Relaxed surfaces of BaScSb2 (P21/c)

Miller indices refer to the conventional cell with roughly a = 8.6 Å, b = 9.7 Å, c = 6.5 Å, beta = 97.5°. A slab's termination, or an adsorbate's site, needn't be the most stable one. Unless it was free, the lattice is the bulk crystal's, which may come from another functional.

A (100) slab (8 Ba, 16 Sb and 8 Sc atoms), relaxed in r2SCAN+rVV10:
32
Lattice="6.4059 0 0 0 9.8334 0 0 0 30.9219" pbc="T T F"
Sb 3.247 2.361 7.928
Sb 0.044 2.555 7.928
Ba 4.736 5.421 8.77
Ba 1.533 9.329 8.77
Sc 4.991 1.595 10.249
Sc 1.788 3.322 10.249
Sb 1.29 6.156 10.361
Sb 4.493 8.595 10.361
Sb 0.838 1.177 11.99
Sb 4.041 3.74 11.99
Sc 3.482 6.519 12.173
Sc 0.279 8.231 12.173
Ba 3.753 0.69 13.821
Ba 0.55 4.227 13.821
Sb 5.218 7.319 14.478
Sb 2.015 7.431 14.478
Sb 2.149 2.402 16.444
Sb 5.352 2.515 16.444
Ba 3.614 5.607 17.101
Ba 0.411 9.143 17.101
Sc 3.884 1.603 18.749
Sc 0.681 3.314 18.749
Sb 0.122 6.094 18.932
Sb 3.325 8.657 18.932
Sb 6.077 1.239 20.561
Sb 2.874 3.678 20.561
Sc 2.376 6.512 20.673
Sc 5.579 8.238 20.673
Ba 2.631 0.504 22.152
Ba 5.834 4.413 22.152
Sb 4.12 7.278 22.994
Sb 0.917 7.472 22.994

A (102) slab (16 Ba, 32 Sb and 16 Sc atoms), relaxed in r2SCAN+rVV10:
64
Lattice="9.8334 0 0 0 19.1206 0 0 0 25.8425" pbc="T T F"
Ba 4.177 0.718 8.055
Ba 0.74 10.278 8.055
Sb 2.642 3.881 8.317
Sb 2.274 13.441 8.317
Sb 8.712 7.271 8.416
Sb 3.746 8.347 8.376
Sb 6.038 16.831 8.416
Sb 1.171 17.907 8.376
Sc 1.582 6.469 8.587
Sc 3.335 16.029 8.587
Sc 6.492 8.888 9.019
Sc 8.258 18.448 9.019
Sb 7.29 2.045 9.209
Ba 5.778 5.24 9.213
Sb 7.46 11.605 9.209
Ba 8.972 14.8 9.213
Ba 0.712 2.037 10.669
Ba 4.205 11.598 10.669
Sb 2.542 5.046 10.959
Sb 2.375 14.606 10.959
Sb 3.693 0.142 11.32
Sc 3.395 7.821 11.264
Sb 1.223 9.702 11.32
Sc 1.522 17.381 11.264
Sc 6.466 0.692 11.736
Sb 6.149 8.248 11.722
Sc 8.284 10.252 11.736
Sb 8.601 17.809 11.722
Sb 7.439 3.43 11.756
Sb 7.311 12.99 11.756
Ba 9.214 6.516 12.122
Ba 5.536 16.076 12.122
Ba 4.297 3.625 13.721
Ba 0.62 13.186 13.721
Sb 1.233 1.893 14.12
Sb 2.523 6.712 14.086
Sc 1.55 9.449 14.107
Sb 3.684 11.453 14.12
Sb 2.394 16.272 14.086
Sc 3.367 19.009 14.107
Sb 6.14 0.439 14.522
Sb 8.61 10 14.522
Sc 8.312 2.32 14.578
Sc 6.439 11.881 14.578
Sb 7.459 5.095 14.884
Sb 7.292 14.656 14.884
Ba 5.629 8.104 15.173
Ba 9.121 17.664 15.173
Ba 0.861 4.901 16.63
Sb 2.373 8.097 16.634
Ba 4.055 14.462 16.63
Sb 2.543 17.657 16.634
Sc 1.575 1.253 16.823
Sc 3.342 10.814 16.823
Sc 6.499 3.673 17.255
Sc 8.251 13.233 17.255
Sb 3.795 2.87 17.426
Sb 1.122 12.43 17.426
Sb 8.663 1.794 17.466
Sb 7.559 6.261 17.525
Sb 6.087 11.355 17.466
Sb 7.191 15.821 17.525
Ba 9.093 9.423 17.788
Ba 5.657 18.984 17.788

A (110) slab (8 Ba, 16 Sb and 8 Sc atoms), relaxed in r2SCAN+rVV10:
32
Lattice="6.4059 0 0 -1.1213 13.0152 0 0 0 28.2195" pbc="T T F"
Sb 4.322 1.741 8.016
Ba 3.582 11.107 8.627
Ba 3.794 4.975 9.303
Sc 0.288 1.978 9.48
Sb 0.168 12.406 9.58
Sb 5.228 8.14 9.871
Sb 2.245 8.018 9.978
Sc 3.476 1.001 10.645
Sc 0.693 10.152 11.182
Sb 1.946 3.198 11.711
Sb 5.321 3.061 11.84
Sb 2.912 11.675 12.231
Sc 3.887 8.949 12.332
Ba 0.407 6.223 12.606
Ba 0.553 0.225 13.317
Sb -0.262 9.741 13.883
Sb 3.304 7.016 14.336
Ba 3.61 3.517 14.903
Ba 2.635 10.534 15.614
Sc 5.561 7.808 15.887
Sb 0.13 5.082 15.989
Sb 5.248 0.681 16.379
Sb 2.217 0.544 16.508
Sc 2.349 6.605 17.037
Sc 0.687 2.741 17.575
Sb 0.797 8.739 18.241
Sb 4.22 8.618 18.348
Sb 2.874 4.351 18.64
Sc 3.876 1.764 18.74
Ba -0.752 11.783 18.917
Ba 5.866 5.65 19.593
Sb -0.159 2.001 20.203

A (210) slab (12 Ba, 24 Sb and 12 Sc atoms), relaxed in r2SCAN+rVV10 with the first 22 atoms held:
48
Lattice="6.4059 0 0 -1.1213 21.4356 0 0 0 28.9291" pbc="T T F"
Sb 3.308 12.727 12.317
Sb 2.13 5.969 12.444
Sb 5.333 6.093 12.39
Sb 5.237 0.69 12.628
Sb 2.034 0.814 12.574
Sb -0.266 15.492 12.701
Ba -0.569 19.017 13.206
Sb 0.105 10.403 13.324
Sc 5.566 13.047 14.035
Sc 0.679 7.758 14.196
Ba 0.408 3.422 14.317
Ba 2.634 15.775 14.612
Sc 2.363 11.438 14.733
Sc 3.882 6.149 14.894
Sb 2.937 8.793 15.605
Ba 3.611 0.18 15.723
Sb 3.308 3.705 16.228
Sb 4.211 18.507 16.301
Sb 1.008 18.382 16.355
Sb 4.115 13.103 16.539
Sb 0.912 13.228 16.485
Sb -0.266 6.47 16.612
Ba 3.569 18.342 8.073
Sb 5.153 15.197 8.442
Sb 2.271 15.003 8.509
Sb 4.348 0.666 8.599
Sb 0.15 19.362 9.337
Sc 0.282 0.412 10.102
Sc 0.658 16.728 10.224
Ba 0.401 12.749 10.468
Ba 3.776 3.339 10.837
Sc 2.349 20.522 10.814
Sc 3.843 15.257 11.021
Sb 2.881 17.873 11.723
Ba 3.62 9.132 12.043
Ba 5.828 10.065 16.886
Sb 0.161 1.323 17.206
Sc 5.605 3.94 17.908
Ba -0.734 15.858 18.092
Sc -0.428 20.11 18.115
Ba 2.641 6.448 18.461
Sc 2.384 2.469 18.706
Sc 2.76 18.785 18.827
Sb 1.77 21.271 19.592
Sb 5.1 18.53 20.33
Sb 0.771 4.194 20.42
Sb 4.295 4 20.487
Ba 5.879 0.854 20.856
